Relaxed surfaces of Zr5BBi3 (P63/mcm)

Miller indices refer to the conventional cell with roughly a = 8.7 Å, c = 5.9 Å. A slab's termination, or an adsorbate's site, needn't be the most stable one. Unless it was free, the lattice is the bulk crystal's, which may come from another functional.

A (10-10) slab (2 B, 6 Bi and 10 Zr atoms), relaxed in r2SCAN:
18
Lattice="5.8768 0 0 0 8.677 0 0 0 20.9923" pbc="T T F"
Bi 1.469 2.572 7.352
Bi 4.408 6.105 7.352
Zr 0 0 8.057
Zr 2.938 0 8.057
Zr 4.408 3.406 8.815
Zr 1.469 5.271 8.815
Bi 4.408 0.921 10.496
Zr 1.469 2.378 10.496
B 0 4.339 10.496
B 2.938 4.339 10.496
Zr 4.408 6.299 10.496
Bi 1.469 7.756 10.496
Zr 4.408 3.406 12.177
Zr 1.469 5.271 12.177
Zr 0 0 12.935
Zr 2.938 0 12.935
Bi 1.469 2.572 13.641
Bi 4.408 6.105 13.641

A (10-10) slab with H added as an adsorbate (2 B, 6 Bi, 1 H and 10 Zr atoms), relaxed in r2SCAN with the first 12 atoms held:
19
Lattice="5.8768 0 0 0 8.677 0 0 0 20.9923" pbc="T T F"
Bi 1.469 2.572 6.102
Bi 4.408 6.105 6.102
Zr 0 0 6.807
Zr 2.938 0 6.807
Zr 4.408 3.406 7.565
Zr 1.469 5.271 7.565
Bi 4.408 0.921 9.246
Zr 1.469 2.378 9.246
B 0 4.339 9.246
B 2.938 4.339 9.246
Zr 4.408 6.299 9.246
Bi 1.469 7.756 9.246
Zr 4.406 3.424 10.91
Zr 1.467 5.277 10.928
Zr 2.995 0.002 11.743
Zr 5.822 0.005 11.74
Bi 1.477 2.598 12.368
Bi 4.415 6.059 12.366
H 4.41 0.61 13.041

A (10-10) slab with OH added as an adsorbate (2 B, 6 Bi, 1 H, 1 O and 10 Zr atoms), relaxed in r2SCAN with the first 12 atoms held:
20
Lattice="5.8768 0 0 0 8.677 0 0 0 20.9923" pbc="T T F"
Bi 1.469 2.572 6.102
Bi 4.408 6.105 6.102
Zr 0 0 6.807
Zr 2.938 0 6.807
Zr 4.408 3.406 7.565
Zr 1.469 5.271 7.565
Bi 4.408 0.921 9.246
Zr 1.469 2.378 9.246
B 0 4.339 9.246
B 2.938 4.339 9.246
Zr 4.408 6.299 9.246
Bi 1.469 7.756 9.246
Zr 4.41 3.397 10.923
Zr 1.47 5.246 10.888
Zr 0.051 8.663 11.78
Zr 2.884 8.658 11.783
Bi 1.475 2.656 12.349
Bi 4.411 6.045 12.373
O 1.466 8.199 13.372
H 1.467 7.368 13.855

A (10-10) slab (2 B, 6 Bi and 10 Zr atoms), relaxed in RPBE:
18
Lattice="5.9269 0 0 0 8.7737 0 0 0 21.0644" pbc="T T F"
Bi 1.482 2.604 7.34
Bi 4.445 6.17 7.34
Zr 0 0 8.071
Zr 2.963 0 8.071
Zr 4.445 3.454 8.857
Zr 1.482 5.32 8.857
Bi 4.445 0.926 10.532
Zr 1.482 2.431 10.532
B 0 4.387 10.532
B 2.963 4.387 10.532
Zr 4.445 6.342 10.532
Bi 1.482 7.848 10.532
Zr 4.445 3.454 12.208
Zr 1.482 5.32 12.208
Zr 0 0 12.993
Zr 2.963 0 12.993
Bi 1.482 2.604 13.725
Bi 4.445 6.17 13.725

A (10-10) slab with N added as an adsorbate (2 B, 6 Bi, 1 N and 10 Zr atoms), relaxed in RPBE with the first 12 atoms held:
19
Lattice="5.9269 0 0 0 8.7737 0 0 0 21.0644" pbc="T T F"
Bi 1.482 2.604 6.09
Bi 4.445 6.17 6.09
Zr 0 0 6.821
Zr 2.963 0 6.821
Zr 4.445 3.454 7.607
Zr 1.482 5.32 7.607
Bi 4.445 0.926 9.282
Zr 1.482 2.431 9.282
B 0 4.387 9.282
B 2.963 4.387 9.282
Zr 4.445 6.342 9.282
Bi 1.482 7.848 9.282
Zr 1.481 5.329 10.938
Zr 4.446 3.361 11.103
Zr 3.011 0.268 11.814
Zr 5.877 0.267 11.816
N 4.444 1.633 12.406
Bi 4.444 6.326 12.428
Bi 1.481 2.89 12.532

A (10-10) slab (4 B, 12 Bi and 20 Zr atoms), relaxed in r2SCAN:
36
Lattice="5.8768 0 0 0 8.677 0 0 0 28.5068" pbc="T T F"
Bi 1.469 2.578 7.33
Bi 4.408 6.1 7.33
Zr 0 0 8.06
Zr 2.938 0 8.06
Zr 4.408 3.405 8.833
Zr 1.469 5.272 8.833
Bi 4.408 0.897 10.502
Zr 1.469 2.366 10.467
B 0 4.339 10.499
B 2.938 4.339 10.499
Zr 4.408 6.311 10.467
Bi 1.469 7.78 10.502
Zr 4.408 3.354 12.214
Zr 1.469 5.323 12.214
Zr 0 0 13.006
Zr 2.938 0 13.006
Bi 1.469 2.605 13.479
Bi 4.408 6.072 13.479
Bi 4.408 1.733 15.028
Bi 1.469 6.944 15.028
Zr 0 4.339 15.501
Zr 2.938 4.339 15.501
Zr 1.469 0.985 16.293
Zr 4.408 7.692 16.293
B 0 0 18.008
B 2.938 0 18.008
Zr 4.408 1.972 18.04
Bi 1.469 3.442 18.004
Bi 4.408 5.235 18.004
Zr 1.469 6.705 18.04
Zr 1.469 0.934 19.673
Zr 4.408 7.743 19.673
Zr 0 4.339 20.447
Zr 2.938 4.339 20.447
Bi 4.408 1.761 21.177
Bi 1.469 6.916 21.177

A (10-10) slab with H added as an adsorbate (8 B, 24 Bi, 1 H and 40 Zr atoms), relaxed in r2SCAN with the first 36 atoms held:
73
Lattice="5.8768 8.677 0 -5.8768 8.677 0 0 0 28.5068" pbc="T T F"
Bi 1.469 2.578 6.08
Bi -1.469 6.1 6.08
Bi 1.469 11.255 6.08
Bi -1.469 14.777 6.08
Zr 0 0 6.81
Zr -2.938 8.677 6.81
Zr 0 8.677 6.81
Zr 2.938 8.677 6.81
Zr -1.469 3.405 7.583
Zr 1.469 5.272 7.583
Zr -1.469 12.082 7.583
Zr 1.469 13.949 7.583
Zr 1.469 2.366 9.217
B -2.938 4.339 9.249
B 0 4.339 9.249
B 2.938 4.339 9.249
Zr -1.469 6.311 9.217
Zr 1.469 11.043 9.217
B 0 13.016 9.249
Zr -1.469 14.988 9.217
Bi -4.408 7.78 9.252
Bi 1.469 7.78 9.252
Bi -1.469 9.574 9.252
Bi 4.408 9.574 9.252
Zr -1.469 3.354 10.964
Zr 1.469 5.323 10.964
Zr -1.469 12.031 10.964
Zr 1.469 14 10.964
Zr 0 0 11.756
Zr -2.938 8.677 11.756
Zr 0 8.677 11.756
Zr 2.938 8.677 11.756
Bi 1.469 2.605 12.229
Bi -1.469 6.072 12.229
Bi 1.469 11.282 12.229
Bi -1.469 14.749 12.229
Bi -4.411 6.948 13.781
Bi 1.473 6.948 13.781
Bi -1.469 10.415 13.777
Bi 4.408 10.411 13.773
Zr 0.008 4.336 14.24
Zr 2.93 13.013 14.24
Zr -2.935 13.018 14.258
Zr -0.003 13.018 14.258
Zr -1.469 7.7 15.031
Zr -4.397 9.669 15.05
Zr 1.459 9.669 15.05
Zr 4.408 7.698 15.055
Bi -1.469 5.235 16.699
B 0.011 0.017 16.753
Bi 1.469 3.452 16.767
Zr -4.377 6.715 16.795
Zr 1.439 6.715 16.795
B -2.915 8.673 16.774
B -0.023 8.673 16.774
B 2.928 8.694 16.753
Zr -1.469 10.65 16.788
Zr 4.408 10.661 16.776
Bi 1.47 12.129 16.767
Bi -1.469 13.918 16.771
Zr 4.408 7.784 18.422
Zr -4.389 9.622 18.424
Zr 1.451 9.622 18.424
Zr -1.469 7.685 18.453
Zr -2.909 4.446 19.168
Zr -0.03 4.446 19.168
Zr -2.926 12.993 19.213
Zr -0.012 12.993 19.213
H -1.469 5.725 19.931
Bi -4.581 6.948 19.923
Bi 1.642 6.948 19.923
Bi -1.469 10.403 19.923
Bi 4.408 10.515 19.902

A (10-10) slab with OH added as an adsorbate (8 B, 24 Bi, 1 H, 1 O and 40 Zr atoms), relaxed in r2SCAN with the first 36 atoms held:
74
Lattice="5.8768 8.677 0 -5.8768 8.677 0 0 0 28.5068" pbc="T T F"
Bi 1.469 2.578 6.08
Bi -1.469 6.1 6.08
Bi 1.469 11.255 6.08
Bi -1.469 14.777 6.08
Zr 0 0 6.81
Zr -2.938 8.677 6.81
Zr 0 8.677 6.81
Zr 2.938 8.677 6.81
Zr -1.469 3.405 7.583
Zr 1.469 5.272 7.583
Zr -1.469 12.082 7.583
Zr 1.469 13.949 7.583
Zr 1.469 2.366 9.217
B -2.938 4.339 9.249
B 0 4.339 9.249
B 2.938 4.339 9.249
Zr -1.469 6.311 9.217
Zr 1.469 11.043 9.217
B 0 13.016 9.249
Zr -1.469 14.988 9.217
Bi -4.408 7.78 9.252
Bi 1.469 7.78 9.252
Bi -1.469 9.574 9.252
Bi 4.408 9.574 9.252
Zr -1.469 3.354 10.964
Zr 1.469 5.323 10.964
Zr -1.469 12.031 10.964
Zr 1.469 14 10.964
Zr 0 0 11.756
Zr -2.938 8.677 11.756
Zr 0 8.677 11.756
Zr 2.938 8.677 11.756
Bi 1.469 2.605 12.229
Bi -1.469 6.072 12.229
Bi 1.469 11.282 12.229
Bi -1.469 14.749 12.229
Bi -4.408 6.947 13.776
Bi 1.469 6.941 13.775
Bi -1.471 10.408 13.778
Bi 4.409 10.408 13.778
Zr -2.938 4.341 14.253
Zr -0.002 4.336 14.266
Zr -2.937 13.013 14.267
Zr -0.001 13.018 14.253
Zr -1.466 7.671 15.035
Zr 4.405 7.671 15.035
Zr -4.408 9.669 15.042
Zr 1.469 9.675 15.027
B -2.92 8.663 16.745
B -0.005 8.682 16.728
B 2.944 8.682 16.729
B 5.858 8.662 16.745
Bi 1.469 3.451 16.787
Bi -1.465 5.221 16.789
Zr -4.407 6.702 16.778
Zr 1.469 6.716 16.777
Zr 4.415 10.65 16.784
Zr -1.477 10.651 16.785
Bi 1.469 12.138 16.757
Bi -1.473 13.898 16.789
Zr -1.449 7.737 18.416
Zr 4.388 7.736 18.416
Zr -4.408 9.554 18.374
Zr 1.469 9.631 18.392
Zr -0.011 12.986 19.215
Zr 2.951 12.987 19.216
Zr 0.065 4.325 19.315
Zr 2.872 4.324 19.315
Bi -4.407 6.895 19.911
Bi 1.468 7.021 19.878
Bi -1.387 10.398 19.921
Bi 4.325 10.397 19.921
O 1.467 3.855 20.906
H 1.464 3.039 21.413

A (10-10) slab with CO added as an adsorbate (2 B, 6 Bi, 1 C, 1 O and 10 Zr atoms), relaxed in RPBE with the first 12 atoms held:
20
Lattice="5.9269 0 0 0 8.7737 0 0 0 21.0644" pbc="T T F"
Bi 1.482 2.604 6.09
Bi 4.445 6.17 6.09
Zr 0 0 6.821
Zr 2.963 0 6.821
Zr 4.445 3.454 7.607
Zr 1.482 5.32 7.607
Bi 4.445 0.926 9.282
Zr 1.482 2.431 9.282
B 0 4.387 9.282
B 2.963 4.387 9.282
Zr 4.445 6.342 9.282
Bi 1.482 7.848 9.282
Zr 4.445 3.439 10.952
Zr 1.482 5.408 11.099
Zr 0.068 8.597 11.823
Zr 2.896 8.597 11.823
Bi 1.482 2.566 12.424
Bi 4.445 5.989 12.508
C 1.482 6.874 12.681
O 1.482 7.924 13.487

A (10-10) slab with CO added as an adsorbate (2 B, 6 Bi, 1 C, 1 O and 10 Zr atoms), relaxed in RPBE with the first 12 atoms held:
20
Lattice="5.9269 0 0 0 8.7737 0 0 0 21.0644" pbc="T T F"
Bi 1.482 2.604 6.09
Bi 4.445 6.17 6.09
Zr 0 0 6.821
Zr 2.963 0 6.821
Zr 4.445 3.454 7.607
Zr 1.482 5.32 7.607
Bi 4.445 0.926 9.282
Zr 1.482 2.431 9.282
B 0 4.387 9.282
B 2.963 4.387 9.282
Zr 4.445 6.342 9.282
Bi 1.482 7.848 9.282
Zr 4.453 3.451 10.937
Zr 1.489 5.34 10.955
Zr 3.017 8.76 11.834
Zr 5.915 0.07 11.906
Bi 1.579 2.674 12.444
Bi 4.453 6.091 12.447
C 4.275 0.446 13.467
O 5.323 0.554 14.103

A (10-10) slab with CO added as an adsorbate (2 B, 6 Bi, 1 C, 1 O and 10 Zr atoms), relaxed in RPBE with the first 12 atoms held:
20
Lattice="5.9269 0 0 0 8.7737 0 0 0 21.0644" pbc="T T F"
Bi 1.482 2.604 6.09
Bi 4.445 6.17 6.09
Zr 0 0 6.821
Zr 2.963 0 6.821
Zr 4.445 3.454 7.607
Zr 1.482 5.32 7.607
Bi 4.445 0.926 9.282
Zr 1.482 2.431 9.282
B 0 4.387 9.282
B 2.963 4.387 9.282
Zr 4.445 6.342 9.282
Bi 1.482 7.848 9.282
Zr 4.448 3.446 10.959
Zr 1.479 5.328 10.959
Zr 0 0 11.788
Zr 2.963 0 11.845
Bi 1.501 2.645 12.441
Bi 4.426 6.129 12.441
C 0 0 14.027
O 0 0 15.193

A (10-10) slab with H added as an adsorbate (2 B, 6 Bi, 1 H and 10 Zr atoms), relaxed in RPBE with the first 12 atoms held:
19
Lattice="5.9269 0 0 0 8.7737 0 0 0 21.0644" pbc="T T F"
Bi 1.482 2.604 6.09
Bi 4.445 6.17 6.09
Zr 0 0 6.821
Zr 2.963 0 6.821
Zr 4.445 3.454 7.607
Zr 1.482 5.32 7.607
Bi 4.445 0.926 9.282
Zr 1.482 2.431 9.282
B 0 4.387 9.282
B 2.963 4.387 9.282
Zr 4.445 6.342 9.282
Bi 1.482 7.848 9.282
Zr 4.444 3.463 10.945
Zr 1.481 5.328 10.961
Zr 3.024 0.005 11.805
Zr 5.868 0.009 11.804
Bi 1.49 2.63 12.449
Bi 4.452 6.119 12.452
H 4.447 0.566 13.128

A (10-10) slab with OH added as an adsorbate (2 B, 6 Bi, 1 H, 1 O and 10 Zr atoms), relaxed in RPBE with the first 12 atoms held:
20
Lattice="5.9269 0 0 0 8.7737 0 0 0 21.0644" pbc="T T F"
Bi 1.482 2.604 6.09
Bi 4.445 6.17 6.09
Zr 0 0 6.821
Zr 2.963 0 6.821
Zr 4.445 3.454 7.607
Zr 1.482 5.32 7.607
Bi 4.445 0.926 9.282
Zr 1.482 2.431 9.282
B 0 4.387 9.282
B 2.963 4.387 9.282
Zr 4.445 6.342 9.282
Bi 1.482 7.848 9.282
Zr 1.482 5.309 10.926
Zr 4.447 3.442 10.957
Zr 2.908 8.75 11.847
Zr 0.056 8.756 11.846
Bi 1.491 2.695 12.426
Bi 4.452 6.106 12.452
O 1.481 8.339 13.482
H 1.488 7.488 13.946

A (10-10) slab with S added as an adsorbate (8 B, 24 Bi, 1 S and 40 Zr atoms), relaxed in r2SCAN with the first 36 atoms held:
73
Lattice="5.8768 8.677 0 -5.8768 8.677 0 0 0 28.5068" pbc="T T F"
Bi 1.469 2.578 6.08
Bi -1.469 6.1 6.08
Bi 1.469 11.255 6.08
Bi -1.469 14.777 6.08
Zr 0 0 6.81
Zr -2.938 8.677 6.81
Zr 0 8.677 6.81
Zr 2.938 8.677 6.81
Zr -1.469 3.405 7.583
Zr 1.469 5.272 7.583
Zr -1.469 12.082 7.583
Zr 1.469 13.949 7.583
Zr 1.469 2.366 9.217
B -2.938 4.339 9.249
B 0 4.339 9.249
B 2.938 4.339 9.249
Zr -1.469 6.311 9.217
Zr 1.469 11.043 9.217
B 0 13.016 9.249
Zr -1.469 14.988 9.217
Bi -4.408 7.78 9.252
Bi 1.469 7.78 9.252
Bi -1.469 9.574 9.252
Bi 4.408 9.574 9.252
Zr -1.469 3.354 10.964
Zr 1.469 5.323 10.964
Zr -1.469 12.031 10.964
Zr 1.469 14 10.964
Zr 0 0 11.756
Zr -2.938 8.677 11.756
Zr 0 8.677 11.756
Zr 2.938 8.677 11.756
Bi 1.469 2.605 12.229
Bi -1.469 6.072 12.229
Bi 1.469 11.282 12.229
Bi -1.469 14.749 12.229
Bi -4.412 6.95 13.787
Bi 1.473 6.95 13.787
Bi -1.469 10.416 13.766
Bi 4.408 10.416 13.766
Zr 0.005 4.34 14.257
Zr 2.94 4.342 14.253
Zr -0.002 13.019 14.253
Zr 2.933 13.017 14.257
Zr -1.469 7.694 15.025
Zr 4.408 7.699 15.047
Zr -4.39 9.679 15.038
Zr 1.452 9.679 15.038
Bi -1.469 5.243 16.748
B -5.848 8.701 16.725
B 2.91 8.701 16.725
Bi 1.474 3.451 16.771
Zr -4.353 6.727 16.81
Zr 1.415 6.727 16.81
B -2.894 8.686 16.762
B -0.044 8.686 16.762
Zr -1.469 10.668 16.761
Zr 4.408 10.651 16.765
Bi 1.465 12.128 16.771
Bi -1.469 13.922 16.761
Zr 4.408 7.818 18.369
Zr -4.356 9.613 18.424
Zr 1.418 9.613 18.424
Zr -1.469 7.704 18.503
Zr -2.93 4.437 19.229
Zr -0.009 4.437 19.229
Zr -2.93 13.024 19.215
Zr -0.008 13.024 19.215
Bi -4.716 6.992 19.921
Bi 1.777 6.992 19.921
Bi -1.469 10.436 19.901
Bi 4.408 10.484 19.864
S -1.469 5.998 20.558
